Relaxed structures from a DFT study of interstitial H near the interface of Al2O3 on 4H-SiC(0001)

They can include metastable forms and reference structures, such as a clean host or a free molecule. Learned potentials proposed many of the starting structures, and made any amorphous part.

A periodic cell (Al50C75H5O81Si75, charge -1), relaxed in r2SCAN:
286
Lattice="11.0974 0 0 -0.4268 11.0892 0 0.2194 0.2714 24.2736" pbc="T T T"
C 8.166 0.79 0.113
C 10.318 3.074 0.215
C 7.305 3.741 0.198
C 4.272 4.432 0.163
C 6.471 6.65 0.21
C 0.424 8.2 0.199
C 5.57 9.622 0.167
C 0.045 0.086 0.283
C 5.165 1.514 0.305
C 3.42 7.514 0.269
C 8.664 8.906 0.258
C 2.576 10.472 0.264
C 2.203 2.33 0.365
C 1.284 5.23 0.365
C 9.45 5.976 0.417
Si 6.473 0.26 0.792
Si 8.597 2.516 0.778
Si 5.599 3.268 0.83
Si 4.728 6.187 0.754
Si 6.877 8.397 0.778
Si 8.989 10.679 0.846
Si 0.45 1.836 0.876
Si 7.72 5.446 0.888
Si 1.693 7.014 0.853
Si 3.91 9.208 0.892
Si 0.863 9.893 0.868
Si 3.481 1.068 0.968
Si 2.629 4.051 0.989
Si 10.696 4.738 1.039
Si 9.904 7.696 0.982
C 6.463 0.303 2.714
C 8.596 2.528 2.713
C 5.598 3.277 2.738
C 4.729 6.234 2.696
C 6.899 8.445 2.703
C 9.019 10.674 2.746
C 3.468 1.065 2.814
C 0.488 1.81 2.77
C 2.614 4.032 2.836
C 7.727 5.479 2.776
C 1.746 6.975 2.764
C 9.877 7.713 2.836
C 3.884 9.214 2.768
C 0.91 9.932 2.765
C 10.714 4.749 2.872
Si 1.753 0.566 3.41
Si 9.866 1.311 3.385
Si 6.889 2.038 3.353
Si 3.909 2.797 3.424
Si 8.993 4.244 3.421
Si 6.013 5.007 3.377
Si 3.042 5.769 3.406
Si 8.155 7.214 3.397
Si 5.179 7.959 3.35
Si 2.183 8.701 3.405
Si 10.296 9.45 3.411
Si 7.313 10.171 3.367
Si 4.34 10.92 3.405
Si 0.906 3.52 3.452
Si 0.058 6.487 3.454
C 1.762 0.573 5.3
C 9.873 1.319 5.284
C 6.885 2.051 5.261
C 3.903 2.796 5.306
C 0.913 3.528 5.326
C 9.009 4.266 5.306
C 6.02 5.02 5.276
C 3.044 5.764 5.299
C 0.061 6.492 5.33
C 8.16 7.232 5.289
C 5.177 7.972 5.262
C 2.191 8.708 5.301
C 10.302 9.458 5.3
C 7.314 10.183 5.268
C 4.329 10.927 5.292
Si 6.465 0.328 5.905
Si 3.472 1.068 5.924
Si 0.483 1.802 5.934
Si 8.585 2.543 5.917
Si 5.615 3.293 5.908
Si 2.622 4.034 5.93
Si 10.723 4.763 5.94
Si 7.731 5.51 5.913
Si 4.751 6.256 5.918
Si 1.769 6.988 5.947
Si 9.87 7.731 5.926
Si 6.881 8.465 5.912
Si 3.901 9.204 5.925
Si 0.913 9.939 5.934
Si 9.017 10.685 5.916
C 6.461 0.336 7.785
C 3.474 1.079 7.804
C 0.491 1.806 7.816
C 8.587 2.551 7.801
C 5.622 3.307 7.79
C 2.625 4.039 7.81
C 10.728 4.769 7.82
C 7.745 5.525 7.79
C 4.753 6.267 7.805
C 1.771 6.989 7.832
C 9.874 7.741 7.802
C 6.88 8.475 7.797
C 3.899 9.218 7.823
C 0.919 9.939 7.819
C 9.019 10.693 7.802
Si 8.153 0.827 8.437
Si 5.191 1.577 8.415
Si 2.203 2.315 8.443
Si 10.297 3.035 8.435
Si 7.33 3.815 8.435
Si 4.337 4.539 8.427
Si 9.449 6.021 8.441
Si 6.467 6.748 8.444
Si 8.586 8.968 8.438
Si 10.736 11.164 8.448
Si 1.342 5.262 8.46
Si 3.477 7.498 8.473
Si 0.483 8.215 8.462
Si 5.611 9.71 8.459
Si 2.616 10.454 8.473
C 8.139 0.83 10.33
C 5.198 1.603 10.277
C 2.211 2.333 10.342
C 10.291 3.027 10.314
C 7.349 3.843 10.332
C 4.341 4.542 10.311
C 9.467 6.037 10.311
C 6.473 6.751 10.322
C 8.582 8.978 10.313
C 10.742 11.153 10.336
C 1.343 5.253 10.361
C 3.471 7.512 10.38
C 0.487 8.204 10.356
C 5.612 9.723 10.355
C 2.612 10.483 10.385
Si 0.496 1.804 10.909
Si 8.573 2.551 10.896
Si 5.651 3.327 10.878
Si 2.644 4.052 10.943
Si 10.705 4.766 10.944
Si 4.776 6.27 10.947
Si 9.007 10.696 10.915
Si 6.427 0.363 10.996
Si 3.511 1.142 10.964
Si 7.788 5.583 11.018
Si 1.762 6.968 10.978
Si 9.855 7.756 10.965
Si 6.876 8.47 10.989
Si 3.912 9.255 10.995
Si 0.914 9.912 11.006
H 0.542 1.762 12.382
H 4.764 6.224 12.435
O 8.459 2.503 12.55
O 5.692 3.317 12.529
O 10.598 4.695 12.529
O 9.067 10.752 12.548
O 6.23 0.484 12.631
O 3.691 1.317 12.618
O 2.817 4.071 12.615
O 7.968 5.749 12.643
O 1.801 6.887 12.637
O 9.708 7.904 12.616
O 6.888 8.319 12.584
O 3.889 9.438 12.611
O 0.848 9.657 12.651
Al 4.189 3.014 13.524
Al 4.302 10.938 13.541
Al 8.057 7.426 13.554
Al 9.407 4.098 13.675
Al 10.108 9.383 13.732
Al 9.589 1.004 13.797
Al 6.978 2.412 13.762
Al 1.825 8.36 13.811
Al 2.526 5.373 13.959
O 10.341 2.592 14.124
O 10.462 11.036 14.458
O 8.004 1.024 14.637
O 7.82 3.799 14.586
O 8.607 8.917 14.619
O 5.412 2.285 14.684
O 3.94 4.436 14.717
O 2.553 9.848 14.675
H 3.903 0.702 14.763
O 2.776 7 14.775
O 0.296 8.543 14.825
Al 1.094 11 14.894
O 1.912 1.612 14.956
O 1.256 4.502 14.99
Al 0.668 2.773 15.108
O 9.795 5.241 15.055
O 5.22 10.341 15.13
O 7.611 6.798 15.24
Al 7.97 5.129 15.741
Al 6.7 11.141 15.78
Al 4.697 1.3 16.043
Al 0.141 5.459 16.015
Al 3.812 9.554 16.046
Al 8.115 8.357 16.229
Al 4.47 4.332 16.392
Al 2.85 7.1 16.531
O 0.571 10.565 16.627
O 10.878 2.33 16.654
O 0.984 6.814 16.74
Al 0.351 8.536 16.666
O 6.252 4.356 16.767
O 4.54 7.93 16.787
O 6.348 1.295 16.878
O 7.387 9.989 16.923
O 4.043 2.706 17.049
O 2.318 8.791 16.956
O 3.505 11.03 17.072
O 9.665 8.376 17.182
O 8.912 5.056 17.326
O 3.277 5.469 17.277
Al 0.218 0.863 17.519
O 0.345 4.618 17.644
Al 6.799 2.863 17.651
O 7.275 7.412 17.718
Al 10.001 3.53 17.77
Al 1.938 10.396 17.852
O 8.487 2.584 18.079
Al 5.61 7.736 18.183
O 1.822 1.066 18.329
Al 1.876 5.132 18.392
Al 8.659 6.48 18.352
Al 3.276 2.066 18.493
O 0.543 9.019 18.64
O 9.656 11.188 18.556
Al 7.086 10.277 18.686
O 5.513 9.435 18.876
Al 9.873 9.06 18.999
O 2.383 3.508 19.172
O 10.578 2.616 19.274
O 6.145 3.42 19.34
Al 9.127 1.433 19.394
O 2.636 10.007 19.41
O 4.573 1.175 19.469
O 5.35 6.419 19.495
O 9.812 7.227 19.451
O 7.342 0.775 19.563
O 8.16 9.279 19.629
Al 4.276 10.46 19.621
O 1.684 6.394 19.675
O 8.13 5.494 19.757
Al 1.762 8.382 19.821
Al 6.473 5.075 19.906
Al 1.007 2.809 20.076
Al 5.901 2.017 20.437
O 3.37 8.096 20.581
Al 9.42 6.259 20.925
O 1.505 1.342 21.019
Al 4.427 6.862 21.023
O 10.196 9.676 20.959
O 9.596 1.123 21.199
O 0.699 4.146 21.183
Al 1.507 5.786 21.412
Al 8.502 9.165 21.417
O 4.509 10.307 21.4
Al 11.144 0.247 21.48
O 1.358 9.037 21.523
O 4.424 2.54 21.603
O 3.424 5.455 21.594
O 11.013 6.808 21.742
O 8.282 7.373 21.73
O 7.193 2.319 21.786
O 6.441 5.121 21.763
O 5.72 7.854 21.831
O 9.251 4.661 22.008
Al 3.02 9.324 21.998
O 7.255 10.335 21.98
Al 2.975 1.433 22.096
Al 8.242 0.922 22.372
Al 7.652 3.937 22.501
Al -0.017 8.494 22.519
Al 5.728 9.575 22.47
Al 3.942 4.05 22.602
Al 6.869 6.761 22.554
Al 10.852 4.182 22.718
O 2.755 10.956 23.012
O 0.389 0.374 23.133
O 3.537 8.072 23.119
O 9.361 9.144 23.12
O 2.601 2.807 23.163
O 1.236 5.242 23.212
H 5.358 1.777 23.485
H 9.726 6.293 23.603

A periodic cell (Al50C75H5O81Si75, charge -1), relaxed in r2SCAN:
286
Lattice="11.0974 0 0 -0.4268 11.0892 0 0.2194 0.2714 24.2736" pbc="T T T"
C 8.172 0.788 0.109
C 10.322 3.072 0.218
C 7.308 3.738 0.204
C 4.277 4.427 0.173
C 6.478 6.646 0.22
C 0.43 8.195 0.212
C 5.579 9.619 0.172
C 0.051 0.083 0.285
C 5.168 1.508 0.309
C 3.426 7.507 0.276
C 8.672 8.905 0.256
C 2.58 10.468 0.271
C 2.208 2.327 0.373
C 1.29 5.227 0.386
C 9.453 5.97 0.424
Si 6.48 0.257 0.792
Si 8.601 2.512 0.781
Si 5.603 3.261 0.835
Si 4.734 6.18 0.76
Si 6.884 8.392 0.781
Si 8.993 10.677 0.845
Si 0.453 1.832 0.879
Si 7.724 5.44 0.895
Si 1.699 7.009 0.866
Si 3.917 9.202 0.893
Si 0.866 9.889 0.874
Si 3.485 1.063 0.974
Si 2.634 4.045 1
Si 10.699 4.731 1.049
Si 9.907 7.69 0.986
C 6.464 0.293 2.716
C 8.595 2.517 2.718
C 5.598 3.264 2.744
C 4.73 6.22 2.701
C 6.901 8.434 2.705
C 9.018 10.665 2.747
C 3.467 1.054 2.82
C 0.486 1.8 2.775
C 2.614 4.019 2.846
C 7.726 5.466 2.783
C 1.745 6.964 2.773
C 9.874 7.702 2.84
C 3.884 9.202 2.769
C 0.908 9.922 2.769
C 10.711 4.737 2.88
Si 5.179 7.945 3.35
Si 1.751 0.555 3.413
Si 9.864 1.3 3.389
Si 6.888 2.024 3.359
Si 3.909 2.785 3.431
Si 8.99 4.23 3.428
Si 6.012 4.992 3.382
Si 3.041 5.756 3.411
Si 8.153 7.2 3.402
Si 2.181 8.69 3.405
Si 10.293 9.438 3.411
Si 7.311 10.16 3.369
Si 4.339 10.908 3.407
Si 0.905 3.508 3.458
Si 0.054 6.475 3.457
C 1.755 0.557 5.302
C 9.867 1.303 5.291
C 6.88 2.03 5.268
C 3.898 2.778 5.313
C 0.907 3.511 5.332
C 9.001 4.245 5.313
C 6.015 4.997 5.28
C 3.039 5.744 5.303
C 0.052 6.473 5.332
C 8.151 7.211 5.294
C 5.172 7.951 5.26
C 2.183 8.69 5.297
C 10.293 9.44 5.299
C 7.306 10.165 5.271
C 4.323 10.909 5.295
Si 6.456 0.307 5.911
Si 3.466 1.051 5.927
Si 0.478 1.786 5.939
Si 8.576 2.524 5.927
Si 5.611 3.27 5.916
Si 2.616 4.014 5.937
Si 10.714 4.743 5.944
Si 7.723 5.486 5.922
Si 4.746 6.234 5.916
Si 1.76 6.968 5.941
Si 9.86 7.712 5.925
Si 6.873 8.445 5.912
Si 3.895 9.181 5.916
Si 0.904 9.92 5.927
Si 9.008 10.667 5.916
C 6.445 0.307 7.796
C 3.463 1.054 7.809
C 0.484 1.787 7.821
C 8.572 2.528 7.815
C 5.614 3.276 7.799
C 2.616 4.016 7.82
C 10.713 4.744 7.822
C 7.731 5.495 7.802
C 4.747 6.238 7.799
C 1.756 6.963 7.821
C 9.86 7.715 7.8
C 6.868 8.45 7.797
C 3.888 9.184 7.808
C 0.905 9.914 7.807
C 9.005 10.67 7.8
Si 8.138 0.8 8.443
Si 5.176 1.55 8.43
Si 10.284 3.01 8.443
Si 4.334 4.509 8.429
Si 9.435 5.995 8.445
Si 6.456 6.725 8.445
Si 0.469 8.189 8.449
Si 8.574 8.943 8.436
Si 2.606 10.419 8.448
Si 10.723 11.143 8.436
Si 2.197 2.291 8.459
Si 7.311 3.785 8.461
Si 1.324 5.239 8.457
Si 3.463 7.46 8.451
Si 5.592 9.675 8.457
C 8.116 0.797 10.338
C 5.174 1.562 10.299
C 10.273 2.996 10.323
C 4.343 4.511 10.307
C 9.447 6.01 10.315
C 6.461 6.728 10.319
C 3.449 7.455 10.347
C 0.47 8.179 10.339
C 8.567 8.951 10.311
C 2.599 10.426 10.341
C 10.726 11.132 10.315
C 2.21 2.309 10.375
C 7.319 3.806 10.379
C 1.315 5.23 10.354
C 5.577 9.672 10.363
Si 0.485 1.776 10.911
Si 8.558 2.516 10.915
Si 5.611 3.28 10.932
Si 2.64 4.062 10.937
Si 10.68 4.738 10.949
Si 4.769 6.237 10.937
Si 8.995 10.669 10.903
Si 6.4 0.31 10.99
Si 3.487 1.059 10.968
Si 7.766 5.562 11.03
Si 1.74 6.942 10.968
Si 9.846 7.73 10.958
Si 6.864 8.441 10.994
Si 3.868 9.175 10.957
Si 0.899 9.894 10.957
H 0.523 1.701 12.38
H 4.769 6.226 12.423
O 10.547 4.673 12.531
O 9.067 10.733 12.537
O 6.185 0.356 12.622
O 3.625 1.057 12.619
O 8.456 2.442 12.579
O 5.586 3.212 12.6
O 2.857 4.245 12.572
O 7.924 5.762 12.646
O 1.81 6.925 12.628
O 9.724 7.893 12.611
O 6.889 8.326 12.594
O 3.742 9.254 12.613
O 0.873 9.692 12.599
Al 4.223 10.839 13.474
Al 3.965 3.035 13.629
Al 8.055 7.406 13.556
Al 9.433 4.02 13.722
Al 2.035 8.508 13.663
Al 10.1 9.402 13.679
Al 9.568 1.028 13.775
Al 6.879 2.368 13.762
Al 2.565 5.486 13.945
H 2.447 2.587 14.132
O 10.442 2.559 14.113
O 10.379 11.029 14.474
O 7.954 1.031 14.609
O 5.129 2.005 14.648
O 7.77 3.753 14.591
O 8.66 8.866 14.623
O 2.694 10.111 14.636
O 4.008 4.559 14.742
O 2.878 7.142 14.724
O 0.474 8.802 14.791
O 1.299 4.584 14.989
Al 0.95 10.762 15.019
Al 0.853 2.772 15.057
O 9.775 5.208 15.053
O 7.585 6.793 15.24
O 5.113 10.519 15.159
O 1.596 1.304 15.682
Al 7.961 5.125 15.732
Al 6.682 11.19 15.789
Al 0.135 5.444 16.018
Al 3.802 9.619 16.103
Al 4.73 1.352 16.236
Al 8.105 8.349 16.228
Al 4.461 4.421 16.427
Al 2.85 7.161 16.488
O 10.832 2.567 16.646
O 0.983 6.87 16.594
Al 0.338 8.537 16.663
O 0.446 10.394 16.747
O 6.247 4.384 16.765
O 4.557 8.007 16.801
O 6.386 1.372 16.905
O 2.333 8.849 16.927
O 7.361 10.007 16.892
O 4.043 2.779 17.105
O 3.454 11.111 17.081
Al 0.326 0.995 17.24
O 9.658 8.31 17.192
O 8.903 5.126 17.32
O 3.269 5.55 17.297
Al 6.827 2.943 17.698
O 0.341 4.767 17.718
O 7.269 7.457 17.728
Al 10 3.639 17.817
Al 1.85 10.399 17.925
O 8.492 2.668 18.099
Al 5.615 7.787 18.206
Al 8.692 6.56 18.341
O 10.14 0.234 18.441
O 1.791 1.079 18.361
Al 1.9 5.162 18.442
Al 3.244 2.077 18.523
O 0.585 8.966 18.689
Al 7.116 10.335 18.676
O 5.536 9.493 18.888
Al 9.92 9.094 19.014
O 2.38 3.533 19.187
Al 9.191 1.488 19.345
O 10.539 2.762 19.344
O 6.146 3.471 19.361
O 2.653 10.024 19.428
O 4.583 1.198 19.47
O 5.363 6.458 19.511
O 9.825 7.276 19.484
O 7.36 0.827 19.551
O 8.205 9.348 19.608
O 8.151 5.543 19.747
O 1.724 6.423 19.72
Al 4.289 10.484 19.658
Al 6.499 5.125 19.918
Al 1.795 8.373 19.868
Al 0.994 2.833 20.085
Al 5.925 2.043 20.434
O 3.42 8.135 20.594
Al 9.43 6.28 20.929
O 1.515 1.367 21.03
O 10.227 9.704 20.953
Al 4.445 6.882 21.052
O 9.615 1.136 21.183
O 0.736 4.163 21.215
Al 1.523 5.798 21.449
Al 8.53 9.193 21.406
O 4.527 10.338 21.429
Al 11.158 0.274 21.477
O 4.432 2.553 21.609
O 3.442 5.473 21.617
O 1.384 9.025 21.552
O 8.292 7.404 21.729
O 7.203 2.339 21.791
O 6.463 5.151 21.77
O 11.023 6.814 21.763
O 5.739 7.878 21.851
O 9.259 4.68 22.015
Al 3.042 9.338 22.024
O 7.277 10.353 21.972
Al 2.984 1.446 22.102
Al 8.263 0.943 22.355
Al 7.663 3.953 22.506
Al -0.001 8.498 22.536
Al 5.758 9.597 22.476
Al 3.949 4.055 22.612
Al 6.891 6.784 22.565
Al 10.859 4.193 22.724
O 2.756 10.964 23.021
O 0.395 0.374 23.135
O 3.538 8.057 23.125
O 9.38 9.154 23.119
O 2.61 2.813 23.175
O 1.245 5.25 23.236
H 5.36 1.773 23.489
H 9.729 6.285 23.611

A periodic cell (Al50C75H5O81Si75, charge -1), relaxed in r2SCAN:
286
Lattice="11.0974 0 0 -0.4268 11.0892 0 0.2194 0.2714 24.2736" pbc="T T T"
C 8.17 0.779 0.112
C 5.575 9.614 0.142
C 10.312 3.062 0.223
C 7.299 3.726 0.215
C 4.267 4.422 0.174
C 6.474 6.637 0.21
C 3.419 7.505 0.231
C 0.418 8.184 0.211
C 2.575 10.46 0.243
C 0.044 0.074 0.286
C 5.162 1.5 0.308
C 8.665 8.893 0.256
C 2.2 2.317 0.366
C 1.28 5.216 0.373
C 9.445 5.959 0.426
Si 4.725 6.177 0.745
Si 6.473 0.244 0.785
Si 8.593 2.501 0.789
Si 5.593 3.251 0.838
Si 1.696 7 0.845
Si 6.874 8.386 0.769
Si 8.987 10.664 0.849
Si 0.446 1.822 0.88
Si 7.715 5.431 0.897
Si 3.911 9.194 0.864
Si 0.863 9.878 0.862
Si 3.476 1.05 0.964
Si 2.624 4.035 0.997
Si 9.899 7.679 0.989
Si 10.692 4.722 1.05
C 6.458 0.277 2.714
C 8.587 2.502 2.724
C 5.588 3.25 2.746
C 4.722 6.209 2.693
C 6.893 8.422 2.7
C 3.459 1.037 2.813
C 0.479 1.786 2.776
C 2.605 4.005 2.844
C 7.718 5.453 2.784
C 1.742 6.949 2.761
C 9.868 7.688 2.841
C 3.879 9.187 2.752
C 0.904 9.908 2.762
C 9.011 10.65 2.751
C 10.705 4.723 2.881
Si 5.172 7.932 3.345
Si 1.744 0.539 3.412
Si 9.857 1.284 3.394
Si 6.879 2.008 3.361
Si 3.899 2.768 3.43
Si 8.982 4.216 3.431
Si 6.003 4.978 3.381
Si 3.036 5.741 3.408
Si 8.145 7.187 3.402
Si 2.178 8.674 3.397
Si 10.289 9.424 3.412
Si 7.303 10.143 3.371
Si 4.332 10.89 3.401
Si 0.898 3.492 3.46
Si 0.051 6.461 3.455
C 1.749 0.537 5.303
C 9.859 1.284 5.296
C 6.871 2.011 5.272
C 3.889 2.757 5.313
C 0.9 3.491 5.335
C 8.994 4.227 5.318
C 6.008 4.978 5.282
C 3.034 5.723 5.303
C 0.048 6.455 5.332
C 8.146 7.193 5.296
C 5.167 7.931 5.262
C 2.179 8.67 5.295
C 10.288 9.422 5.302
C 7.3 10.144 5.276
C 4.317 10.888 5.293
Si 6.45 0.286 5.916
Si 3.459 1.028 5.928
Si 0.47 1.765 5.943
Si 8.567 2.504 5.933
Si 5.6 3.251 5.92
Si 2.61 3.993 5.941
Si 10.708 4.724 5.948
Si 7.716 5.469 5.925
Si 4.741 6.213 5.923
Si 1.756 6.947 5.943
Si 9.855 7.693 5.929
Si 6.868 8.424 5.919
Si 3.89 9.161 5.918
Si 0.9 9.9 5.931
Si 9.002 10.647 5.923
C 6.441 0.282 7.804
C 3.457 1.028 7.812
C 0.473 1.762 7.827
C 8.561 2.505 7.821
C 5.6 3.253 7.806
C 2.609 3.987 7.825
C 10.709 4.722 7.827
C 7.726 5.473 7.806
C 4.743 6.21 7.813
C 1.754 6.935 7.824
C 9.855 7.694 7.806
C 6.867 8.423 7.809
C 3.884 9.159 7.813
C 0.901 9.889 7.814
C 9 10.648 7.81
Si 5.17 1.524 8.438
Si 10.272 2.988 8.448
Si 4.32 4.481 8.448
Si 9.43 5.973 8.449
Si 10.718 11.117 8.447
Si 8.134 0.776 8.458
Si 2.187 2.261 8.461
Si 7.296 3.765 8.464
Si 1.322 5.21 8.465
Si 6.453 6.696 8.463
Si 3.46 7.434 8.457
Si 0.468 8.161 8.454
Si 8.572 8.923 8.452
Si 5.591 9.648 8.464
Si 2.604 10.394 8.456
C 5.167 1.53 10.309
C 10.254 2.975 10.326
C 4.316 4.476 10.337
C 9.445 5.989 10.319
C 0.476 8.143 10.344
C 8.571 8.934 10.333
C 10.726 11.102 10.33
C 8.114 0.77 10.361
C 2.194 2.263 10.375
C 7.293 3.788 10.37
C 1.319 5.193 10.365
C 6.461 6.692 10.353
C 3.451 7.425 10.351
C 5.582 9.636 10.365
C 2.602 10.396 10.357
Si 0.462 1.753 10.918
Si 8.525 2.505 10.921
Si 9.001 10.654 10.948
Si 6.395 0.274 11
Si 3.483 1.031 10.973
Si 5.591 3.249 10.965
Si 2.617 3.996 10.967
Si 10.681 4.715 10.951
Si 7.777 5.522 11.041
Si 4.755 6.202 10.954
Si 1.748 6.905 10.978
Si 9.853 7.709 10.972
Si 6.872 8.411 11.009
Si 3.876 9.143 10.965
Si 0.901 9.856 10.963
H 0.473 1.715 12.387
H 4.725 6.181 12.445
O 10.565 4.66 12.533
O 6.174 0.286 12.626
O 3.625 1.056 12.644
O 8.357 2.512 12.566
O 5.535 3.167 12.616
O 2.751 4.043 12.633
O 1.847 6.863 12.639
O 9.755 7.891 12.622
O 6.926 8.277 12.608
O 3.771 9.219 12.613
O 0.878 9.63 12.602
O 9.121 10.756 12.584
O 8.02 5.67 12.678
Al 4.251 10.774 13.496
Al 9.252 4.157 13.62
Al 8.157 7.467 13.574
Al 3.796 2.795 13.694
Al 1.994 8.476 13.723
Al 10.276 9.454 13.729
Al 9.613 1.031 13.822
Al 6.827 2.403 13.79
Al 2.56 5.453 13.925
O 10.238 2.667 14.132
O 10.661 11.181 14.408
O 2.032 2.016 14.45
O 7.974 1.032 14.615
O 7.681 3.804 14.616
O 8.75 8.958 14.623
O 2.714 10.084 14.612
O 5.139 1.97 14.679
O 2.891 7.096 14.747
O 3.877 4.389 14.769
O 0.449 8.606 14.788
Al 1.753 0.253 14.926
Al 0.65 2.962 14.936
O 1.213 4.679 14.922
O 9.722 5.266 15.037
O 7.627 6.87 15.241
O 5.124 10.485 15.184
Al 7.904 5.168 15.745
Al 6.681 11.212 15.799
H 3.154 0.907 15.889
Al 0.095 5.577 15.966
Al 8.173 8.417 16.22
Al 3.88 9.575 16.159
Al 4.673 1.277 16.288
Al 4.45 4.384 16.429
Al 2.864 7.147 16.505
O 11.047 2.402 16.566
Al 0.414 8.635 16.601
O 0.695 10.729 16.608
O 1.006 6.892 16.713
O 6.246 4.429 16.777
O 4.565 7.951 16.838
O 6.388 1.381 16.898
O 2.344 8.878 16.895
O 7.367 10.02 16.903
O 9.731 8.487 17.144
O 4.138 2.789 17.21
O 8.887 5.072 17.312
O 3.258 5.528 17.286
O 3.808 10.858 17.468
Al 0.304 0.98 17.553
O 0.318 4.715 17.6
Al 6.838 2.942 17.668
Al 10.044 3.561 17.687
O 7.324 7.449 17.727
Al 1.963 10.436 17.934
O 8.543 2.606 18.023
Al 5.655 7.742 18.226
O 1.921 1.136 18.363
Al 1.836 5.211 18.38
Al 8.666 6.475 18.364
O 9.728 11.221 18.519
Al 3.306 2.199 18.626
O 0.596 9.07 18.603
Al 7.108 10.28 18.693
O 5.58 9.406 18.947
Al 9.919 9.097 18.952
O 10.655 2.598 19.167
O 2.352 3.611 19.21
Al 9.163 1.442 19.346
O 6.21 3.443 19.363
O 9.837 7.251 19.424
O 7.39 0.798 19.529
O 4.579 1.256 19.539
O 5.382 6.416 19.514
O 2.584 10.067 19.543
Al 4.264 10.516 19.459
O 8.229 9.321 19.608
O 1.641 6.432 19.69
O 8.162 5.5 19.769
Al 1.757 8.384 19.839
Al 6.503 5.094 19.941
Al 0.999 2.853 20.099
Al 5.93 2.044 20.465
O 3.402 8.093 20.508
Al 9.433 6.281 20.921
O 1.516 1.387 21.029
Al 4.433 6.877 21.038
O 10.242 9.709 20.962
O 9.627 1.174 21.169
O 0.646 4.176 21.186
O 4.538 10.334 21.332
Al 1.49 5.805 21.426
Al 8.543 9.187 21.4
Al 11.163 0.28 21.477
O 1.384 8.954 21.549
O 4.444 2.592 21.625
O 3.409 5.474 21.603
O 8.286 7.399 21.703
O 7.21 2.326 21.799
O 6.455 5.138 21.781
O 10.992 6.805 21.762
O 5.734 7.871 21.829
Al 3.061 9.346 21.917
O 9.234 4.677 22.028
O 7.293 10.357 21.957
Al 3.012 1.444 22.087
Al 8.277 0.937 22.362
Al 5.744 9.611 22.418
Al 7.65 3.946 22.525
Al -0.006 8.491 22.541
Al 3.927 4.071 22.618
Al 6.886 6.786 22.554
Al 10.829 4.196 22.735
O 2.767 10.955 22.988
O 0.371 0.369 23.135
O 3.538 8.073 23.076
O 9.373 9.136 23.119
O 2.6 2.802 23.166
O 1.23 5.232 23.219
H 5.357 1.768 23.488
H 9.719 6.28 23.613
